Relaxed surfaces of Sc2Se (P4/nmm)

Miller indices refer to the conventional cell with roughly a = 3.8 Å, c = 9.2 Å. A slab's termination, or an adsorbate's site, needn't be the most stable one. Unless it was free, the lattice is the bulk crystal's, which may come from another functional.

A (001) slab (8 Sc and 4 Se atoms), relaxed in r2SCAN:
12
Lattice="3.8078 0 0 0 3.8078 0 0 0 30.9159" pbc="T T F"
Se 0.952 0.952 7.38
Sc 2.856 2.856 8.136
Sc 0.952 0.952 10.12
Sc 2.856 2.856 11.598
Sc 0.952 0.952 13.737
Se 2.856 2.856 14.293
Se 0.952 0.952 16.623
Sc 2.856 2.856 17.179
Sc 0.952 0.952 19.318
Sc 2.856 2.856 20.796
Sc 0.952 0.952 22.78
Se 2.856 2.856 23.536

A (110) slab (20 Sc and 10 Se atoms), relaxed in r2SCAN:
30
Lattice="5.385 0 0 0 9.1713 0 0 0 25.67" pbc="T T F"
Se 2.693 3.373 7.204
Se 0 5.799 7.204
Sc 2.693 0.778 7.601
Sc 0 3.028 7.631
Sc 2.693 6.144 7.631
Sc 0 8.393 7.601
Sc 0 0.771 10.098
Sc 2.693 2.813 10.128
Sc 0 6.359 10.128
Sc 2.693 8.4 10.098
Se 0 3.478 10.183
Se 2.693 5.693 10.183
Sc 2.693 0.713 12.835
Sc 0 2.853 12.835
Se 2.693 3.399 12.835
Se 0 5.772 12.835
Sc 2.693 6.318 12.835
Sc 0 8.459 12.835
Sc 2.693 2.813 15.542
Se 0 3.478 15.487
Se 2.693 5.693 15.487
Sc 0 6.359 15.542
Sc 0 0.771 15.572
Sc 2.693 8.4 15.572
Sc 0 3.028 18.039
Sc 2.693 6.144 18.039
Sc 2.693 0.778 18.069
Sc 0 8.393 18.069
Se 2.693 3.373 18.466
Se 0 5.799 18.466

A (210) slab (48 Sc and 24 Se atoms), relaxed in r2SCAN:
72
Lattice="9.1713 0 0 0 17.0289 0 0 0 25.1174" pbc="T T F"
Se 5.784 0.307 7.284
Sc 8.404 0.391 7.646
Sc 3.024 0.231 7.75
Se 3.357 6.304 8.149
Se 3.385 14.701 8.109
Sc 0.762 14.888 8.356
Sc 0.726 6.38 8.519
Sc 6.16 14.923 8.465
Sc 6.161 6.236 8.591
Se 5.842 12.243 8.95
Se 5.781 3.727 8.99
Sc 8.453 3.682 9.022
Sc 2.954 3.877 9.304
Sc 2.986 12.351 9.375
Sc 8.452 12.407 9.411
Sc 0.73 9.674 9.848
Se 3.385 9.749 9.807
Sc 6.375 1.23 9.968
Sc 0.712 1.23 10.122
Se 3.428 1.286 10.063
Sc 6.219 9.832 10.185
Sc 8.382 15.659 10.717
Sc 2.782 7.232 10.82
Sc 2.868 15.692 10.819
Se 5.739 7.249 10.912
Se 5.704 15.735 10.9
Sc 8.467 7.292 11.025
Sc 0.724 4.608 11.505
Sc 6.35 4.627 11.638
Sc 6.376 13.171 11.708
Se 3.425 4.7 11.759
Se 3.449 13.181 11.767
Sc 0.735 13.266 11.864
Sc 8.455 10.578 12.383
Se 5.736 2.104 12.494
Sc 2.786 10.594 12.464
Se 5.736 10.668 12.624
Sc 2.786 2.177 12.653
Sc 8.455 2.194 12.734
Sc 0.735 16.535 13.253
Se 3.425 8.072 13.358
Se 3.449 16.62 13.351
Sc 6.376 16.629 13.41
Sc 6.35 8.145 13.48
Sc 0.724 8.164 13.612
Sc 8.467 5.48 14.092
Se 5.739 5.523 14.205
Se 5.704 14.065 14.218
Sc 2.782 5.54 14.298
Sc 2.868 14.109 14.298
Sc 8.382 14.142 14.4
Sc 6.219 2.94 14.933
Sc 0.712 11.542 14.995
Se 3.428 11.486 15.054
Sc 6.375 11.542 15.149
Se 3.385 3.023 15.31
Sc 0.73 3.098 15.27
Sc 2.986 0.421 15.743
Sc 8.452 0.365 15.706
Sc 2.954 8.895 15.814
Se 5.781 9.044 16.127
Sc 8.453 9.089 16.095
Se 5.842 0.528 16.168
Sc 6.161 6.536 16.526
Sc 0.726 6.391 16.598
Sc 6.16 14.878 16.653
Sc 0.762 14.913 16.761
Se 3.357 6.468 16.969
Se 3.385 15.1 17.008
Sc 3.024 12.541 17.368
Sc 8.404 12.381 17.472
Se 5.784 12.464 17.833

A (210) slab (24 Sc and 12 Se atoms), relaxed in r2SCAN:
36
Lattice="8.5145 0 0 0 9.1713 0 0 0 24.2659" pbc="T T F"
Se 0.508 5.784 7.273
Sc 0.396 8.402 7.61
Sc 0.591 3.026 7.751
Se 3.146 3.349 8.105
Sc 2.864 0.736 8.542
Sc 2.912 6.163 8.464
Se 5.545 5.806 8.939
Sc 5.624 8.457 9.162
Sc 5.514 2.964 9.353
Sc 8.07 6.335 9.929
Sc 8.183 0.76 10.061
Se 8.068 3.461 10.071
Sc 2.165 2.897 10.842
Se 2.115 5.706 10.883
Sc 2.131 8.365 10.915
Sc 4.721 6.346 11.623
Sc 4.692 0.743 11.664
Se 4.674 3.443 11.779
Se 7.246 5.729 12.487
Sc 7.199 2.825 12.642
Sc 7.228 8.428 12.602
Sc 1.275 0.807 13.351
Se 1.291 3.465 13.383
Sc 1.24 6.274 13.423
Se 3.852 5.711 14.195
Sc 3.738 8.411 14.204
Sc 3.85 2.836 14.337
Sc 6.406 6.207 14.913
Sc 6.296 0.715 15.104
Se 6.375 3.365 15.327
Sc 0.542 8.436 15.724
Sc 0.494 3.008 15.802
Se 0.26 5.822 16.16
Sc 2.815 6.146 16.514
Sc 3.009 0.769 16.656
Se 2.898 3.388 16.993

A (310) slab (36 Sc and 18 Se atoms), relaxed in r2SCAN:
54
Lattice="9.1713 0 0 0 12.0413 0 0 0 25.7372" pbc="T T F"
Se 3.387 11.555 7.27
Sc 0.767 11.373 7.541
Sc 6.153 11.551 7.755
Se 5.832 1.978 8.506
Se 3.396 7.82 8.486
Sc 0.743 7.91 8.74
Sc 2.992 1.705 8.807
Sc 8.45 1.639 8.889
Sc 6.164 7.941 8.929
Se 3.367 4.237 9.659
Sc 0.719 4.318 9.742
Sc 2.848 10.219 9.755
Sc 8.397 10.341 9.827
Se 5.682 10.288 9.956
Sc 6.197 4.157 10.051
Sc 2.839 6.635 10.964
Se 3.466 0.59 11.092
Sc 6.366 0.638 11.134
Se 5.75 6.595 11.107
Sc 0.764 0.562 11.177
Sc 8.465 6.592 11.157
Sc 8.445 3.091 12.128
Sc 2.792 3.052 12.177
Se 3.399 9.025 12.213
Sc 0.735 9.086 12.163
Sc 6.279 9.049 12.281
Se 5.734 2.998 12.357
Se 3.437 5.431 13.38
Sc 2.892 11.422 13.456
Se 5.772 11.445 13.524
Sc 0.726 5.338 13.609
Sc 6.379 5.377 13.56
Sc 8.436 11.384 13.574
Sc 0.706 1.836 14.58
Se 3.421 1.834 14.63
Sc 2.806 7.791 14.603
Se 5.705 7.839 14.645
Sc 8.407 7.866 14.56
Sc 6.332 1.794 14.773
Sc 2.974 4.272 15.687
Se 3.489 10.183 15.781
Sc 0.774 10.129 15.911
Sc 8.452 4.111 15.995
Sc 6.323 10.251 15.982
Se 5.804 4.192 16.078
Sc 3.007 0.488 16.808
Sc 0.721 6.79 16.848
Sc 6.179 6.724 16.93
Sc 8.429 0.519 16.997
Se 3.339 6.451 17.231
Se 5.775 0.609 17.251
Sc 3.018 8.919 17.982
Sc 8.404 9.098 18.196
Se 5.785 8.915 18.467

A (310) slab (36 Sc and 18 Se atoms), relaxed in r2SCAN:
54
Lattice="9.1713 0 0 0 12.0413 0 0 0 24.533" pbc="T T F"
Se 3.356 4.303 7.293
Se 5.815 10.323 7.293
Sc 0.74 4.126 7.596
Sc 8.431 10.147 7.596
Sc 6.154 4.31 7.726
Sc 3.017 10.33 7.726
Se 3.383 0.701 8.514
Se 5.788 6.722 8.514
Sc 0.71 0.628 8.693
Sc 8.461 6.648 8.693
Sc 6.219 0.506 8.8
Sc 2.952 6.527 8.8
Sc 2.796 3.034 9.838
Sc 6.375 9.054 9.838
Se 5.706 2.983 9.88
Sc 8.416 3.032 9.918
Se 3.466 9.003 9.88
Sc 0.756 9.052 9.918
Sc 6.333 5.452 11.034
Sc 2.838 11.472 11.034
Sc 0.743 5.442 11.052
Se 3.443 5.394 11.103
Se 5.729 11.414 11.103
Sc 8.428 11.463 11.052
Sc 0.75 1.806 12.267
Se 3.418 1.806 12.267
Sc 6.334 1.806 12.267
Sc 2.838 7.827 12.267
Se 5.753 7.827 12.267
Sc 8.422 7.827 12.267
Se 5.729 4.239 13.43
Se 3.443 10.26 13.43
Sc 2.838 4.181 13.499
Sc 8.428 4.191 13.481
Sc 0.743 10.211 13.481
Sc 6.333 10.202 13.499
Sc 8.416 0.581 14.616
Sc 0.756 6.601 14.616
Sc 2.796 0.579 14.695
Se 5.706 0.63 14.653
Sc 6.375 6.599 14.695
Se 3.466 6.65 14.653
Sc 6.219 3.106 15.733
Sc 2.952 9.127 15.733
Sc 0.71 2.985 15.84
Sc 8.461 9.005 15.84
Se 3.383 2.911 16.019
Se 5.788 8.932 16.019
Sc 3.017 5.323 16.807
Sc 6.154 11.344 16.807
Sc 8.431 5.507 16.937
Sc 0.74 11.527 16.937
Se 5.815 5.33 17.24
Se 3.356 11.351 17.24

A (203) slab (28 Sc and 14 Se atoms), relaxed in r2SCAN:
42
Lattice="3.8078 0 0 0 21.6089 0 0 0 25.3715" pbc="T T F"
Se 2.856 13.382 7.617
Sc 2.856 5.806 7.67
Se 0.952 7.77 7.839
Sc 2.856 20.513 8.013
Sc 0.952 17.933 8.089
Sc 0.952 3.215 8.283
Se 2.856 1.419 9.067
Sc 2.856 15.501 9.074
Sc 0.952 12.864 9.38
Sc 2.856 8.585 9.568
Se 0.952 20 9.766
Sc 0.952 5.835 10.063
Se 2.856 11.138 10.559
Sc 2.856 3.581 10.85
Sc 2.856 18.5 10.985
Sc 0.952 0.827 11.11
Se 0.952 8.141 11.408
Sc 0.952 15.693 11.453
Sc 2.856 13.393 12.173
Se 2.856 20.975 12.477
Sc 0.952 10.697 12.599
Sc 2.856 6.619 12.772
Se 0.952 17.95 12.894
Sc 0.952 3.923 13.199
Sc 2.856 1.623 13.919
Se 2.856 9.175 13.964
Sc 2.856 16.489 14.262
Sc 0.952 20.425 14.386
Sc 0.952 13.735 14.522
Se 0.952 6.178 14.813
Sc 2.856 11.481 15.308
Se 2.856 18.925 15.606
Sc 0.952 8.732 15.804
Sc 2.856 4.453 15.992
Sc 0.952 1.815 16.297
Se 0.952 15.897 16.304
Sc 2.856 14.101 17.089
Sc 2.856 20.992 17.282
Sc 0.952 18.412 17.359
Se 2.856 9.546 17.532
Sc 0.952 11.51 17.702
Se 0.952 3.934 17.755

A (100) slab (16 Sc and 8 Se atoms), relaxed in r2SCAN:
24
Lattice="3.8078 0 0 0 9.1713 0 0 0 28.2273" pbc="T T F"
Se 2.856 3.393 7.285
Sc 2.856 0.753 7.5
Sc 2.856 6.15 7.718
Sc 0.952 2.878 9.241
Se 0.952 5.72 9.442
Sc 0.952 8.428 9.365
Sc 2.856 0.761 11.187
Se 2.856 3.417 11.229
Sc 2.856 6.3 11.32
Sc 0.952 2.824 13.147
Sc 0.952 8.468 13.126
Se 0.952 5.759 13.205
Se 2.856 3.412 15.022
Sc 2.856 0.703 15.101
Sc 2.856 6.347 15.08
Sc 0.952 2.871 16.907
Se 0.952 5.755 16.998
Sc 0.952 8.411 17.041
Se 2.856 3.451 18.785
Sc 2.856 0.743 18.862
Sc 2.856 6.293 18.986
Sc 0.952 3.021 20.51
Sc 0.952 8.419 20.728
Se 0.952 5.778 20.942
